Relaxed point defects in OsCa4Mg3Zn8C16O48 (R-3)

Each is one defect in a periodic cell, named by the atoms that it adds and removes. Nearby atoms may have rearranged, and its site needn't be the most stable one. Unless it was free, the lattice is the bulk crystal's, which may come from another functional.

O in place of one C atom (C15Ca4Mg3O49OsZn8, charge -3, atomic moments summing to 1 μB), relaxed in r2SCAN:
80
Lattice="-4.7327 -8.1972 0 -9.4654 0 0 -4.7327 -2.7324 -10.3088" pbc="T T T"
Os -4.744 -2.733 -10.159
C -11.583 -9.543 -9.374
O -12.947 -9.666 -9.309
O -8.832 -6.588 -9.232
O -8.812 -4.338 -9.159
O -13.433 -6.642 -9.095
C -14.115 -5.55 -9.099
O -15.383 -5.533 -9.085
C -9.437 -5.462 -9.136
O -13.426 -4.425 -9.124
O -11.126 -2.491 -9.128
C -16.524 -9.589 -9.03
O -10.737 -5.48 -9.034
O -8.36 -9.633 -8.92
O -15.917 -8.458 -8.92
O -11.204 -8.339 -8.837
O -6.225 -2.471 -8.766
Zn -13.993 -8.37 -8.082
Zn -9.517 -8.205 -7.864
Zn -11.757 -4.124 -7.819
Zn -6.965 -4.048 -7.816
O -7.758 -5.687 -7.048
C -7.193 -6.793 -6.734
O -14.721 -9.775 -6.647
O -12.736 -7.846 -6.589
O -8.001 -7.815 -6.567
C -11.959 -6.816 -6.55
O -12.452 -5.637 -6.586
O -10.085 -3.812 -6.595
O -5.268 -3.824 -6.601
O -12.748 -2.807 -6.581
C -9.393 -2.723 -6.6
O -15.422 -6.936 -6.499
O -8.111 -2.775 -6.527
C -4.579 -2.749 -6.537
O -9.863 -9.792 -6.387
O -10.692 -7.013 -6.384
Ca -7.058 -9.386 -5.124
Ca -11.741 -9.325 -5.106
Ca -9.328 -5.527 -5.144
Ca -4.877 -5.47 -4.88
O -7.074 -4.976 -4.771
C -7.331 -3.963 -4.038
O -13.241 -7.266 -3.888
O -11.25 -5.136 -3.853
O -6.497 -2.99 -3.886
C -11.798 -3.976 -3.785
O -3.612 -3.861 -3.844
C -14.086 -8.209 -3.687
O -11.082 -2.905 -3.702
O -8.922 -1.223 -3.663
C -9.387 -8.156 -3.553
O -5.888 -7.958 -3.62
O -8.562 -7.167 -3.604
O -8.541 -3.913 -3.594
O -4.211 -1.167 -3.647
O -10.657 -7.949 -3.525
O -5.742 -5.293 -2.602
Zn -4.807 -2.815 -2.489
Zn -11.848 -6.663 -2.358
Zn -9.472 -2.739 -2.301
Zn -6.963 -6.749 -2.182
O -5.554 -4.299 -1.526
O -3.115 -0.415 -1.276
O -9.946 -6.601 -1.175
C -9.422 -5.434 -1.186
O -8.152 -5.304 -1.22
O -10.165 -4.37 -1.177
O -2.945 -2.628 -1.246
C -2.405 -1.469 -1.2
C -7.127 -1.425 -1.165
O -5.835 -1.361 -1.194
O -7.798 -0.327 -1.161
O -7.728 -2.559 -1.146
O -10.559 -1.384 -1.105
O -12.708 -5.829 -1.003
O -6.197 -6.864 -0.352
Mg -11.97 -4.34 -0.134
Mg -6.913 -4.184 -0.043
Mg -4.698 -0.013 -0.042

Ca in place of one O atom (C16Ca5Mg3O47OsZn8, charge +2), loosely relaxed in r2SCAN:
80
Lattice="-4.7327 -8.1972 0 -9.4654 0 0 -4.7327 -2.7324 -10.3088" pbc="T T T"
Mg -14.157 -10.914 -10.289
Mg -11.838 -6.854 -10.232
Mg -7.1 -6.781 -10.206
O -11.183 -2.509 -9.156
O -8.422 -9.658 -9.07
C -16.593 -9.615 -9.093
O -11.271 -8.41 -9.053
O -8.783 -6.548 -9.071
O -10.748 -5.501 -9.055
C -9.46 -5.444 -9.063
O -13.657 -4.369 -9.078
O -8.84 -4.315 -9.073
O -13.188 -9.571 -8.967
C -11.911 -9.518 -8.97
O -16.014 -8.461 -9.046
O -13.535 -6.592 -8.978
C -14.248 -5.522 -8.957
O -6.056 -5.584 -8.853
O -6.488 -2.426 -8.854
Zn -9.45 -8.218 -8.009
Zn -11.855 -4.142 -7.963
Zn -14.351 -8.174 -7.858
Zn -7.115 -4.077 -7.832
O -15.002 -9.824 -6.728
O -10.199 -3.876 -6.726
C -9.625 -2.732 -6.698
O -9.714 -9.754 -6.56
O -8.033 -7.66 -6.569
O -10.715 -7.271 -6.587
C -11.972 -6.961 -6.618
O -12.339 -5.737 -6.606
O -5.48 -3.737 -6.562
C -4.612 -2.794 -6.59
O -12.822 -7.923 -6.522
C -7.176 -6.694 -6.536
O -7.627 -5.486 -6.481
O -12.819 -3.051 -6.521
O -15.391 -6.953 -6.445
O -8.327 -2.716 -6.406
Ca -11.525 -9.404 -5.266
Ca -9.596 -5.813 -5.258
Ca -7.349 -9.368 -5.217
Ca -14.134 -5.432 -5.14
Zn -9.237 -2.81 -4.553
O -11.089 -2.932 -3.896
O -8.412 -4.306 -3.751
O -6.515 -3.11 -3.773
O -8.694 -1.128 -3.793
C -14.11 -8.19 -3.665
O -10.71 -7.899 -3.665
O -8.575 -7.259 -3.701
O -11.286 -5.164 -3.734
C -7.104 -4.25 -3.694
C -11.834 -4.016 -3.724
O -5.912 -8.251 -3.603
C -9.457 -8.189 -3.592
O -13.446 -7.105 -3.599
O -6.452 -5.336 -3.575
O -3.629 -3.872 -3.592
O -4.338 -1.224 -3.598
Zn -4.927 -2.748 -2.422
Zn -11.833 -6.771 -2.301
Zn -7.121 -6.818 -2.311
Ca -9.7 -2.386 -1.885
O -10.066 -6.638 -1.228
O -12.909 -5.408 -1.159
C -4.73 -5.42 -1.168
O -5.39 -4.3 -1.192
O -5.819 -1.24 -1.234
O -7.88 -0.325 -1.177
O -5.418 -6.517 -1.132
C -9.49 -5.481 -1.141
O -8.206 -5.398 -1.144
O -10.209 -4.422 -1.057
O -7.616 -2.54 -1.056
C -7.097 -1.376 -1.133
O -7.647 -8.267 -1.024
O -2.277 -2.18 -0.945
C -1.927 -0.921 -0.771
Os -0.25 -0.088 -0.009

Ca in place of one O atom (C16Ca5Mg3O47OsZn8, charge +4, atomic moments summing to 1.9 μB), loosely relaxed in r2SCAN:
80
Lattice="-4.7327 -8.1972 0 -9.4654 0 0 -4.7327 -2.7324 -10.3088" pbc="T T T"
Os -4.915 -2.762 -10.304
Mg -9.425 -2.735 -10.27
Mg -11.821 -6.83 -10.193
Mg -7.1 -6.829 -10.149
O -13.723 -4.283 -9.236
O -8.417 -9.653 -9.097
C -16.569 -9.626 -9.07
O -13.14 -9.529 -9.073
O -11.216 -8.388 -9.053
O -8.797 -6.548 -9.09
O -8.819 -4.307 -9.067
O -11.168 -2.521 -9.088
C -11.876 -9.48 -9.037
O -16.005 -8.475 -9.017
O -13.519 -6.485 -8.978
C -14.286 -5.473 -8.997
O -10.741 -5.466 -8.989
C -9.449 -5.431 -9.046
O -6.462 -2.426 -8.984
O -6.072 -5.545 -8.831
Zn -9.466 -8.2 -7.945
Zn -14.326 -8.119 -7.864
Zn -11.669 -4.109 -7.779
Zn -7.094 -4.07 -7.762
O -8.104 -2.6 -6.76
O -14.832 -9.754 -6.726
O -5.348 -3.805 -6.65
C -9.384 -2.615 -6.745
O -9.772 -9.784 -6.557
O -8.075 -7.662 -6.573
O -10.721 -7.226 -6.587
C -11.963 -6.877 -6.607
O -12.294 -5.637 -6.568
O -12.751 -2.931 -6.583
C -4.57 -2.789 -6.626
O -12.85 -7.802 -6.527
O -15.427 -6.989 -6.47
C -7.206 -6.705 -6.541
O -7.638 -5.495 -6.459
O -10 -3.769 -6.485
Ca -11.607 -9.366 -5.273
Ca -7.363 -9.317 -5.188
Ca -9.584 -5.861 -5.202
Ca -14.19 -5.528 -5.149
Zn -9.616 -2.924 -4.648
O -8.849 -1.246 -3.917
O -8.514 -4.22 -3.759
O -6.596 -3.062 -3.782
O -11.323 -2.933 -3.757
C -14.162 -8.263 -3.69
O -8.59 -7.306 -3.699
O -11.339 -5.174 -3.698
C -7.2 -4.188 -3.719
C -11.984 -4.072 -3.655
C -9.458 -8.251 -3.559
O -10.713 -7.975 -3.629
O -13.429 -7.226 -3.622
O -6.559 -5.285 -3.615
O -5.961 -8.239 -3.538
O -3.784 -4.034 -3.542
O -4.306 -1.268 -3.527
Zn -5.03 -2.801 -2.502
Zn -11.792 -6.777 -2.365
Zn -7.151 -6.778 -2.387
Ca -9.626 -2.584 -1.992
O -10.037 -6.685 -1.22
O -8.191 -5.403 -1.156
O -5.408 -4.376 -1.177
O -5.821 -1.255 -1.203
O -7.591 -8.291 -1.066
O -5.359 -6.598 -1.104
C -9.476 -5.526 -1.114
O -12.889 -5.43 -1.148
C -4.691 -5.433 -1.145
C -7.085 -1.378 -1.095
O -7.867 -0.302 -1.127
O -10.208 -4.48 -0.976
O -7.619 -2.53 -1.012
O -2.132 -2.181 -0.904
C -1.918 -0.933 -0.831

Ca in place of one O atom (C16Ca5Mg3O47OsZn8, charge -2), loosely relaxed in r2SCAN:
80
Lattice="-4.7327 -8.1972 0 -9.4654 0 0 -4.7327 -2.7324 -10.3088" pbc="T T T"
Mg -9.433 -2.744 -10.286
Mg -11.815 -6.888 -10.213
Mg -7.243 -6.862 -10.197
Os -4.872 -2.757 -10.239
O -13.215 -9.487 -9.094
C -11.928 -9.521 -9.062
O -8.853 -4.363 -9.084
O -11.139 -2.467 -9.089
O -6.611 -2.471 -9.11
O -15.888 -8.408 -9.005
O -11.241 -8.427 -9.017
O -8.829 -6.588 -8.974
O -10.775 -5.506 -8.986
C -9.491 -5.472 -9.01
O -6.018 -5.535 -8.978
C -16.511 -9.539 -8.936
O -13.479 -6.561 -8.855
C -14.192 -5.488 -8.869
O -13.598 -4.337 -8.942
O -8.299 -9.56 -8.746
Zn -7.141 -4.101 -7.879
Zn -14.217 -8.193 -7.792
Zn -9.455 -8.218 -7.816
Zn -11.823 -4.032 -7.848
O -8.188 -2.652 -6.874
O -10.069 -3.831 -6.839
C -9.467 -2.697 -6.829
O -14.88 -9.807 -6.744
O -10.025 -9.782 -6.613
O -10.52 -6.991 -6.554
O -15.283 -6.906 -6.56
C -7.109 -6.824 -6.578
O -7.678 -5.674 -6.631
O -5.519 -3.795 -6.56
C -4.749 -2.752 -6.595
O -12.565 -7.872 -6.525
O -7.819 -7.887 -6.497
C -11.802 -6.844 -6.533
O -12.946 -2.89 -6.514
O -12.286 -5.649 -6.446
Ca -9.55 -5.408 -5.164
Ca -4.735 -5.468 -5.101
Ca -7.052 -1.471 -5.138
Ca -11.754 -1.335 -5.022
O -7.828 -3.839 -4.641
O -11.173 -3.493 -4.537
O -13.873 -9.108 -4.355
C -14.282 -7.993 -3.881
C -6.817 -4.016 -3.854
O -6.082 -7.78 -3.82
O -8.804 -7.101 -3.755
C -11.868 -4.312 -3.839
O -4.214 -1.139 -3.767
C -9.514 -8.182 -3.713
O -10.802 -8.106 -3.693
O -13.453 -7.052 -3.579
O -3.639 -4.066 -3.573
O -11.281 -5.401 -3.495
O -6.456 -5.199 -3.54
O -6.18 -2.964 -3.486
Zn -9.319 -2.936 -3.474
Zn -7.213 -6.823 -2.365
Zn -11.866 -6.913 -2.266
Zn -4.532 -2.689 -2.232
C -2.318 -1.135 -1.497
O -7.938 -8.362 -1.298
O -10.084 -6.69 -1.195
O -8.259 -5.387 -1.169
O -5.759 -1.283 -1.179
O -7.787 -0.324 -1.154
O -5.493 -6.583 -1.14
C -9.547 -5.524 -1.07
C -4.796 -5.492 -1.1
O -5.404 -4.355 -1.087
O -2.9 -2.428 -1.07
Ca -9.884 -2.325 -1.088
C -7.035 -1.392 -1.061
O -3.509 -5.527 -1.031
O -10.275 -4.512 -0.851
O -7.583 -2.521 -0.875

Ca in place of one O atom (C16Ca5Mg3O47OsZn8, charge -4), loosely relaxed in r2SCAN:
80
Lattice="-4.7327 -8.1972 0 -9.4654 0 0 -4.7327 -2.7324 -10.3088" pbc="T T T"
Os -18.881 -10.904 -10.247
Mg -14.432 -10.854 -10.152
Mg -7.118 -6.883 -10.187
Mg -11.983 -6.835 -10.168
O -6.606 -2.484 -9.169
C -11.953 -9.564 -9.072
O -8.407 -9.467 -9.085
O -6.061 -5.503 -9.05
O -13.566 -4.395 -9.135
O -13.257 -9.574 -9.046
C -16.586 -9.498 -8.957
O -15.927 -8.371 -9.031
O -11.331 -8.441 -9.03
O -13.572 -6.588 -8.964
O -8.778 -6.563 -8.97
C -14.246 -5.479 -9.042
O -8.937 -4.225 -8.994
O -10.847 -5.595 -8.842
O -11.198 -2.403 -8.849
C -9.497 -5.459 -8.303
Zn -11.834 -4.155 -7.96
Zn -14.233 -8.175 -7.868
Zn -9.462 -8.094 -7.915
Zn -7.291 -4.107 -7.931
O -5.511 -3.839 -6.972
C -4.821 -2.755 -6.968
O -10.138 -9.81 -6.937
O -13.008 -2.833 -6.864
O -12.65 -7.918 -6.595
O -15.171 -6.953 -6.552
O -14.704 -9.588 -6.511
O -7.763 -7.84 -6.519
C -11.847 -6.926 -6.498
C -6.986 -6.821 -6.477
O -8.318 -2.901 -6.478
C -9.568 -2.609 -6.469
O -10.591 -7.202 -6.381
O -12.265 -5.716 -6.419
O -7.426 -5.625 -6.297
O -10.478 -3.508 -6.301
Ca -9.522 -5.397 -5.449
Ca -11.713 -9.517 -5.211
Ca -4.798 -5.285 -5.192
Ca -11.85 -1.592 -5.181
O -9.202 -9.102 -4.491
O -6.372 -3.44 -4.516
O -12.71 -3.773 -4.341
C -9.607 -7.999 -3.96
C -7.114 -4.31 -3.91
C -14.206 -8.187 -3.79
O -6.034 -8.183 -3.788
O -13.548 -7.076 -3.816
C -11.561 -4.006 -3.786
O -8.828 -1.111 -3.788
O -10.867 -7.897 -3.746
O -8.793 -7.037 -3.723
O -8.351 -4.085 -3.692
O -6.519 -5.4 -3.566
O -11.166 -5.212 -3.586
O -10.845 -2.972 -3.5
Zn -4.838 -2.598 -3.154
Zn -7.165 -6.943 -2.421
Zn -11.922 -6.828 -2.378
Zn -9.091 -2.632 -2.286
O -5.349 -6.756 -1.356
O -10.412 -1.305 -1.261
O -3.03 -0.388 -1.28
O -12.466 -8.363 -1.216
O -3.549 -5.395 -1.205
C -2.239 -1.419 -1.177
O -10.128 -6.616 -1.145
C -4.834 -5.583 -1.136
C -9.485 -5.493 -1.126
O -8.195 -5.497 -1.148
O -10.116 -4.381 -1.061
O -7.46 -2.464 -1.08
O -2.746 -2.566 -1.009
C -6.776 -1.132 -1.019
O -5.621 -4.62 -0.935
Ca -4.984 -2.548 -0.572

Ca in place of one O atom (C16Ca5Mg3O47OsZn8, charge +3, atomic moments summing to 1 μB), loosely relaxed in r2SCAN:
80
Lattice="-4.7327 -8.1972 0 -9.4654 0 0 -4.7327 -2.7324 -10.3088" pbc="T T T"
Mg -14.148 -10.92 -10.279
Mg -11.826 -6.836 -10.206
Mg -7.098 -6.797 -10.173
C -16.567 -9.61 -9.065
O -8.399 -9.643 -9.07
O -13.143 -9.527 -9.055
O -11.217 -8.389 -9.063
O -8.79 -6.533 -9.086
O -13.675 -4.299 -9.149
O -11.153 -2.506 -9.098
C -11.875 -9.485 -9.027
O -15.989 -8.458 -9.032
O -13.515 -6.516 -8.98
C -14.256 -5.471 -8.98
O -10.745 -5.472 -9.002
C -9.453 -5.425 -9.041
O -8.837 -4.295 -9.044
O -6.461 -2.419 -8.957
O -6.052 -5.545 -8.841
Zn -9.443 -8.213 -7.985
Zn -14.321 -8.12 -7.873
Zn -11.751 -4.102 -7.868
Zn -7.092 -4.063 -7.793
O -14.85 -9.744 -6.717
C -9.416 -2.618 -6.718
O -8.132 -2.613 -6.725
O -9.752 -9.78 -6.552
O -8.068 -7.659 -6.571
O -10.714 -7.247 -6.607
C -11.954 -6.892 -6.616
O -12.279 -5.651 -6.584
O -5.382 -3.792 -6.603
O -12.764 -2.969 -6.555
C -4.579 -2.795 -6.602
O -12.845 -7.812 -6.512
O -15.424 -6.973 -6.467
C -7.204 -6.696 -6.543
O -7.645 -5.489 -6.476
O -10.042 -3.759 -6.454
Ca -11.593 -9.39 -5.27
Ca -7.353 -9.336 -5.202
Ca -9.592 -5.865 -5.217
Ca -14.163 -5.529 -5.145
Zn -9.573 -2.947 -4.599
O -8.819 -1.254 -3.905
O -8.485 -4.268 -3.77
O -6.58 -3.085 -3.775
C -14.148 -8.274 -3.703
O -10.708 -7.948 -3.651
O -8.577 -7.304 -3.697
O -11.342 -5.174 -3.715
C -7.174 -4.219 -3.719
C -11.971 -4.064 -3.656
O -11.3 -2.931 -3.745
O -5.947 -8.258 -3.572
C -9.455 -8.24 -3.577
O -13.42 -7.233 -3.634
O -6.526 -5.312 -3.611
O -4.325 -1.267 -3.567
O -3.772 -4.015 -3.544
Zn -5.01 -2.79 -2.476
Zn -11.804 -6.785 -2.338
Zn -7.141 -6.799 -2.343
Ca -9.674 -2.461 -1.919
O -10.048 -6.661 -1.227
O -5.387 -6.589 -1.154
O -12.904 -5.44 -1.15
O -8.202 -5.391 -1.154
C -4.712 -5.448 -1.159
O -5.405 -4.364 -1.174
O -5.814 -1.251 -1.215
C -9.485 -5.501 -1.132
C -7.084 -1.378 -1.11
O -7.861 -0.308 -1.146
O -7.626 -8.286 -1.041
O -10.214 -4.45 -1.02
O -7.61 -2.534 -1.027
O -2.226 -2.183 -0.91
C -1.93 -0.934 -0.798
Os -0.212 -0.076 -0.029

Ca in place of one O atom (C16Ca5Mg3O47OsZn8, charge -1, atomic moments summing to 0.9 μB), loosely relaxed in r2SCAN:
80
Lattice="-4.7327 -8.1972 0 -9.4654 0 0 -4.7327 -2.7324 -10.3088" pbc="T T T"
Mg -14.162 -10.893 -10.282
Mg -11.717 -6.913 -10.259
Mg -7.201 -6.824 -10.181
Os -5.164 -2.756 -10.213
O -11.295 -2.525 -9.269
C -16.671 -9.615 -9.105
O -13.242 -9.463 -9.082
O -8.85 -4.329 -9.089
O -8.5 -9.63 -9.011
O -16.061 -8.485 -9.038
O -11.281 -8.367 -8.995
O -8.819 -6.558 -9.012
O -10.769 -5.494 -9.029
C -9.487 -5.446 -9.037
O -13.745 -4.347 -8.969
C -11.967 -9.461 -8.864
O -13.545 -6.572 -8.91
O -6.104 -5.617 -8.787
C -14.291 -5.527 -8.83
O -6.614 -2.315 -8.507
Zn -9.503 -8.231 -7.858
Zn -11.904 -4.094 -7.937
Zn -14.318 -8.218 -7.802
Zn -7.203 -4.095 -7.757
O -15.033 -9.878 -6.907
O -10.207 -3.9 -6.881
C -9.613 -2.764 -6.832
O -8.347 -2.727 -6.684
O -12.604 -7.915 -6.635
O -7.891 -7.87 -6.598
O -10.579 -6.999 -6.617
C -11.861 -6.875 -6.619
O -12.931 -2.93 -6.575
C -7.145 -6.83 -6.549
O -12.369 -5.688 -6.535
O -7.67 -5.661 -6.542
C -4.727 -2.716 -6.51
O -9.89 -9.706 -6.423
O -15.329 -6.984 -6.433
O -5.557 -3.707 -6.435
Ca -16.513 -9.481 -5.164
Ca -9.604 -5.463 -5.21
Ca -7.091 -1.456 -5.171
Ca -4.705 -5.417 -5.107
O -13.974 -9.06 -4.614
O -11.173 -3.433 -4.51
O -8.014 -3.992 -4.411
C -14.339 -8.049 -3.909
O -10.685 -8.129 -3.802
O -8.713 -7.096 -3.76
C -11.847 -4.281 -3.831
C -6.879 -4.09 -3.827
C -9.406 -8.187 -3.717
O -13.512 -7.093 -3.658
O -4.063 -1.13 -3.651
O -11.276 -5.399 -3.551
O -6.211 -3.007 -3.614
O -6.101 -8.019 -3.542
O -6.394 -5.243 -3.534
O -3.606 -4.048 -3.507
Zn -9.424 -2.735 -3.532
Zn -11.841 -6.932 -2.369
Zn -7.196 -6.769 -2.355
Zn -4.565 -2.676 -2.383
O -7.606 -0.501 -1.599
C -6.821 -1.455 -1.28
O -10.046 -6.673 -1.244
O -8.258 -5.313 -1.216
O -5.531 -1.304 -1.247
O -7.743 -8.238 -1.068
O -5.494 -6.495 -1.093
O -12.897 -5.55 -1.09
C -9.539 -5.497 -1.11
C -4.712 -5.462 -1.122
O -5.27 -4.298 -1.133
O -7.323 -2.592 -1.004
Ca -9.525 -2.385 -1.019
O -10.293 -4.497 -0.887
O -2.383 -2.164 -0.915
C -2.028 -0.872 -0.719

Ca in place of one O atom (C16Ca5Mg3O47OsZn8, charge -3, atomic moments summing to 0.6 μB), loosely relaxed in r2SCAN:
80
Lattice="-4.7327 -8.1972 0 -9.4654 0 0 -4.7327 -2.7324 -10.3088" pbc="T T T"
Os -9.441 -10.913 -10.256
Mg -7.116 -6.885 -10.175
Mg -11.985 -6.832 -10.176
Mg -14.35 -10.826 -10.131
O -6.578 -2.48 -9.198
C -11.914 -9.551 -9.083
O -8.389 -9.472 -9.143
O -13.566 -4.394 -9.143
O -13.216 -9.564 -9.022
C -16.578 -9.511 -9.006
O -15.932 -8.387 -9.01
O -11.293 -8.432 -9.049
O -13.576 -6.589 -8.979
O -8.792 -6.563 -8.988
C -14.248 -5.478 -9.045
O -6.062 -5.502 -9.035
O -8.928 -4.22 -8.994
O -10.85 -5.555 -8.871
O -11.191 -2.41 -8.897
C -9.497 -5.45 -8.316
Zn -14.212 -8.173 -7.864
Zn -9.451 -8.07 -7.894
Zn -11.84 -4.164 -7.914
Zn -7.278 -4.102 -7.924
O -10.125 -9.784 -6.963
O -5.498 -3.81 -6.959
C -4.806 -2.728 -6.977
O -12.99 -2.799 -6.889
O -12.649 -7.919 -6.591
O -15.172 -6.974 -6.557
O -14.7 -9.602 -6.53
O -7.774 -7.827 -6.532
C -11.856 -6.918 -6.487
C -6.982 -6.822 -6.487
O -8.308 -2.906 -6.474
C -9.557 -2.617 -6.466
O -12.289 -5.712 -6.434
O -10.603 -7.189 -6.336
O -7.4 -5.618 -6.297
O -10.464 -3.518 -6.284
Ca -9.492 -5.401 -5.44
Ca -11.696 -9.509 -5.217
Ca -4.832 -5.306 -5.212
Ca -11.841 -1.579 -5.196
O -9.199 -9.101 -4.517
O -6.378 -3.42 -4.473
O -12.726 -3.808 -4.364
C -9.603 -8.024 -3.933
C -7.114 -4.292 -3.868
C -14.206 -8.189 -3.774
O -6.033 -8.176 -3.782
O -13.543 -7.08 -3.8
C -11.589 -4.027 -3.777
O -8.836 -1.117 -3.783
O -8.802 -7.047 -3.711
O -8.358 -4.082 -3.664
O -10.85 -7.974 -3.638
O -11.171 -5.223 -3.592
O -6.524 -5.39 -3.543
O -10.894 -2.984 -3.481
Zn -4.743 -2.632 -3.195
Zn -7.176 -6.945 -2.421
Zn -11.931 -6.819 -2.375
Zn -9.151 -2.651 -2.313
O -5.371 -6.751 -1.335
O -10.428 -1.301 -1.26
O -3.052 -0.393 -1.268
O -12.5 -8.36 -1.199
C -4.846 -5.573 -1.164
O -3.562 -5.395 -1.23
C -2.254 -1.42 -1.162
O -10.139 -6.616 -1.125
C -9.493 -5.492 -1.127
O -8.204 -5.5 -1.142
O -10.125 -4.38 -1.074
O -7.485 -2.458 -1.137
O -5.629 -4.606 -0.97
O -2.745 -2.57 -0.991
C -6.858 -1.158 -0.988
Ca -4.96 -2.548 -0.585

Mg in place of one O atom (C16Ca4Mg4O47OsZn8, charge +2), loosely relaxed in r2SCAN:
80
Lattice="-4.7327 -8.1972 0 -9.4654 0 0 -4.7327 -2.7324 -10.3088" pbc="T T T"
Mg -11.809 -6.827 -10.241
Mg -7.106 -6.8 -10.207
O -8.388 -9.655 -9.103
C -16.561 -9.61 -9.085
O -11.262 -8.412 -9.077
O -8.803 -6.558 -9.114
O -10.749 -5.477 -9.052
C -9.456 -5.443 -9.093
O -13.617 -4.369 -9.109
O -8.822 -4.325 -9.126
O -11.13 -2.494 -9.103
O -13.182 -9.561 -9.01
C -11.903 -9.523 -9.018
O -15.982 -8.454 -9.042
O -13.507 -6.587 -8.943
O -6.033 -5.568 -8.885
C -14.219 -5.514 -8.94
O -6.492 -2.438 -8.944
Zn -9.48 -8.26 -8.027
Zn -11.752 -4.095 -7.88
Zn -14.329 -8.228 -7.822
Zn -7.11 -4.059 -7.804
O -9.838 -9.817 -6.618
O -8.081 -7.723 -6.646
O -10.738 -7.29 -6.613
C -11.967 -6.909 -6.584
C -7.236 -6.747 -6.609
O -12.265 -5.662 -6.552
O -7.685 -5.547 -6.552
O -10.098 -3.849 -6.585
O -5.395 -3.837 -6.613
O -12.804 -2.949 -6.59
C -4.62 -2.815 -6.637
C -9.455 -2.732 -6.59
O -8.163 -2.728 -6.555
O -14.835 -9.811 -6.501
O -15.451 -7.008 -6.51
O -12.881 -7.806 -6.427
Ca -11.608 -9.413 -5.254
Ca -9.654 -5.793 -5.277
Ca -7.337 -9.332 -5.228
Ca -14.182 -5.575 -5.177
Zn -9.499 -2.791 -4.125
O -8.46 -4.32 -3.893
O -8.591 -7.278 -3.75
C -7.161 -4.244 -3.775
O -6.59 -3.099 -3.801
O -11.346 -2.899 -3.842
O -5.928 -8.207 -3.65
O -10.734 -7.889 -3.675
O -11.318 -5.133 -3.681
C -11.974 -4.039 -3.696
O -4.386 -1.239 -3.667
O -8.72 -1.142 -3.668
C -14.126 -8.199 -3.602
C -9.484 -8.199 -3.638
O -6.504 -5.327 -3.646
O -3.782 -4.012 -3.608
O -13.448 -7.121 -3.532
Zn -5.001 -2.779 -2.527
Zn -7.106 -6.826 -2.378
Zn -11.826 -6.737 -2.322
Mg -9.658 -2.449 -1.265
O -5.831 -1.291 -1.259
O -10.052 -6.583 -1.23
O -5.407 -6.514 -1.158
O -12.911 -5.387 -1.151
C -9.445 -5.446 -1.167
O -8.166 -5.379 -1.181
C -4.732 -5.407 -1.181
O -5.403 -4.296 -1.212
C -7.112 -1.353 -1.165
O -12.554 -8.464 -1.128
O -7.62 -8.302 -1.102
O -10.144 -4.356 -1.082
O -7.697 -2.509 -1.137
O -2.137 -2.188 -1.042
C -1.863 -0.907 -0.868
Mg -9.403 -8.191 -0.007
Os -0.211 -0.079 -0.036

Mg in place of one O atom (C16Ca4Mg4O47OsZn8, charge +4, atomic moments summing to 1.9 μB), loosely relaxed in r2SCAN:
80
Lattice="-4.7327 -8.1972 0 -9.4654 0 0 -4.7327 -2.7324 -10.3088" pbc="T T T"
Mg -9.43 -2.786 -10.278
Os -4.865 -2.73 -10.291
Mg -11.854 -6.823 -10.242
Mg -16.533 -6.91 -10.121
O -8.78 -4.392 -9.235
O -13.665 -4.28 -9.178
O -8.796 -6.61 -9.084
C -14.266 -5.463 -9.057
O -10.737 -5.504 -9.081
C -9.446 -5.489 -9.126
C -16.546 -9.62 -9.002
O -13.13 -9.59 -9.02
O -8.383 -9.604 -9.007
C -11.864 -9.49 -9.02
O -15.936 -8.481 -8.956
O -11.249 -8.373 -9.037
O -13.544 -6.508 -9.047
O -6.069 -5.512 -8.963
O -11.155 -2.519 -9.039
O -6.399 -2.404 -8.982
Zn -9.489 -8.179 -7.899
Zn -11.772 -4.166 -7.861
Zn -14.293 -8.199 -7.829
Zn -7.078 -4.104 -7.848
O -10.004 -3.972 -6.797
O -5.374 -3.778 -6.667
C -9.384 -2.862 -6.708
O -8.104 -2.778 -6.713
C -11.988 -6.898 -6.605
C -7.16 -6.732 -6.56
O -12.404 -5.691 -6.615
O -12.761 -2.951 -6.583
C -4.574 -2.785 -6.612
O -9.751 -9.767 -6.486
O -12.819 -7.888 -6.548
O -8.049 -7.667 -6.544
O -10.73 -7.182 -6.526
O -15.38 -7.027 -6.533
O -7.557 -5.512 -6.476
O -10.056 -1.753 -6.387
Ca -11.62 -9.381 -5.259
Ca -7.46 -9.363 -5.155
Ca -9.537 -5.742 -5.216
Ca -4.821 -5.483 -5.151
Zn -9.611 -2.486 -4.579
O -6.592 -3.014 -3.81
O -11.331 -5.181 -3.72
O -6.737 -5.229 -3.658
C -11.953 -4.066 -3.687
C -7.281 -4.086 -3.728
O -8.61 -3.986 -3.738
O -11.272 -2.943 -3.744
C -14.193 -8.131 -3.56
O -6.001 -8.113 -3.648
O -10.791 -8.022 -3.567
O -8.707 -7.233 -3.64
O -3.762 -3.999 -3.608
C -9.524 -8.22 -3.501
O -13.5 -7.064 -3.515
O -8.828 -1.101 -3.536
O -4.307 -1.216 -3.447
Zn -5.026 -2.802 -2.525
Zn -7.17 -6.796 -2.392
Zn -11.818 -6.727 -2.379
Mg -9.552 -2.945 -2.05
O -10.067 -6.716 -1.173
O -8.207 -5.447 -1.161
O -5.421 -4.34 -1.218
O -7.825 -2.519 -1.15
O -1.657 -2.078 -1.219
O -5.94 -1.335 -1.193
O -12.635 -8.461 -1.056
O -7.537 -8.362 -1.063
O -5.381 -6.557 -1.088
C -9.489 -5.569 -1.125
O -12.907 -5.396 -1.131
C -4.713 -5.409 -1.145
O -10.216 -4.502 -1.068
C -7.205 -1.396 -1.132
C -1.735 -0.855 -0.908
